Relaxed structures from a DFT study of the aqueous cleavage of the Si-Si bond of Si(BH3⁻)(SiH3)(OH)-SiH3 (a cluster model of silicon with boron) by water; 3 further explicit waters

They can include metastable forms and fragments. Learned potentials proposed many of the starting structures.

The reactants' complex (1 B, 18 H, 5 O and 3 Si atoms, charge -1, singlet), relaxed in B3LYP-D4 in a continuum of water:
27
pbc="F F F"
B 2.104 0.065 0.191
Si 0.615 0.047 -1.154
O -0.916 0.56 -0.588
Si 0.153 -2.071 -2.082
Si 1.057 1.373 -3.063
O 0.403 0.683 2.957
O -2.496 -1.279 0.587
O -0.853 2.479 1.345
O -1.609 -1.181 3.165
H 2.261 1.213 0.616
H 3.131 -0.324 -0.378
H 1.831 -0.712 1.115
H -0.89 1.308 0.063
H -0.065 -3.125 -1.047
H 1.303 -2.532 -2.916
H -1.049 -2.096 -2.967
H -0.043 1.369 -4.074
H 1.283 2.808 -2.709
H 2.287 0.922 -3.779
H 1.016 0.324 2.284
H -0.288 -0.017 3.063
H -1.292 -2.071 3.384
H -1.956 -0.583 0.126
H -0.378 1.9 1.998
H -0.229 3.193 1.143
H -1.961 -1.253 2.241
H -3.417 -0.999 0.478

The products' complex (1 B, 18 H, 5 O and 3 Si atoms, charge -1, singlet), relaxed in B3LYP-D4 in a continuum of water:
27
pbc="F F F"
B 0.121 2.04 -2.069
Si -0.653 0.842 -0.69
O -0.509 1.421 0.915
Si -2.982 0.384 -0.725
Si 2.865 -0.523 1.292
O -1.207 -0.33 2.887
O 0.093 -0.672 -0.719
O 1.994 -1.11 -2.631
O -0.777 -2.434 1.185
H -0.457 3.132 -2.037
H 1.324 2.183 -1.81
H -0.014 1.518 -3.182
H 4.135 -0.473 2.063
H -3.44 -0.502 0.387
H -3.386 -0.294 -1.992
H -3.806 1.627 -0.637
H 1.732 -0.562 2.244
H 2.775 0.685 0.44
H 2.865 -1.745 0.454
H 0.298 1.925 1.104
H -0.526 -0.312 3.576
H -0.214 -1.358 -0.076
H -1.639 -2.811 0.952
H 1.997 -0.269 -3.112
H 1.314 -0.979 -1.926
H -0.975 -1.746 1.87
H -0.928 0.361 2.235

An intermediate (1 B, 18 H, 5 O and 3 Si atoms, charge -1, singlet), relaxed in B3LYP-D4 in a continuum of water:
27
pbc="F F F"
B -1.073 -1.31 -2.201
Si 0.285 -0.354 -1.132
O -0.075 1.218 -0.629
Si 2.503 -0.118 -1.911
Si -3.327 0.779 1.053
O 0.553 -1.218 0.396
O 2.21 -0.182 2.029
O -1.528 -1.908 1.63
O 1.558 2.324 1.279
H -2.133 -1.333 -1.571
H -1.209 -0.696 -3.263
H -0.66 -2.453 -2.412
H -1.012 1.385 -0.39
H 3.126 -1.449 -2.155
H 2.509 0.618 -3.207
H 3.387 0.628 -0.971
H -4.633 0.699 0.267
H -2.614 1.713 0.062
H -3.756 1.881 2.019
H -0.296 -1.537 0.928
H 1.243 -0.84 1.069
H 2.093 0.784 1.815
H 3.126 -0.393 1.79
H -2.139 -1.094 1.535
H -1.357 -1.986 2.583
H 0.959 2.017 0.554
H 2.259 2.823 0.833

An intermediate (1 B, 18 H, 5 O and 3 Si atoms, charge -1, singlet), relaxed in B3LYP-D4 in a continuum of water:
27
pbc="F F F"
B 2.002 1.627 1.555
Si 0.405 0.466 1.382
O -1.047 1.335 1.115
Si -0.267 -0.954 3.148
Si 2.101 0.499 -2.604
O 0.479 -0.673 0.106
O -3.22 -0.011 0.236
O -0.963 -0.863 -3.151
O -1.629 -1.717 -0.831
H 1.865 2.338 2.558
H 2.079 2.329 0.54
H 3.007 0.917 1.666
H -0.94 2.204 0.699
H -0.537 -0.19 4.401
H -1.513 -1.716 2.834
H 0.781 -1.963 3.479
H 2.588 0.133 -4.002
H 2.104 2.012 -2.771
H 3.437 0.364 -1.886
H -2.491 0.55 0.614
H 0.902 -0.358 -0.747
H -3.704 -0.359 1.001
H -2.36 -1.105 -0.446
H -0.064 -0.499 -2.9
H -0.778 -1.549 -3.814
H -0.76 -1.377 -0.376
H -1.475 -1.44 -1.808
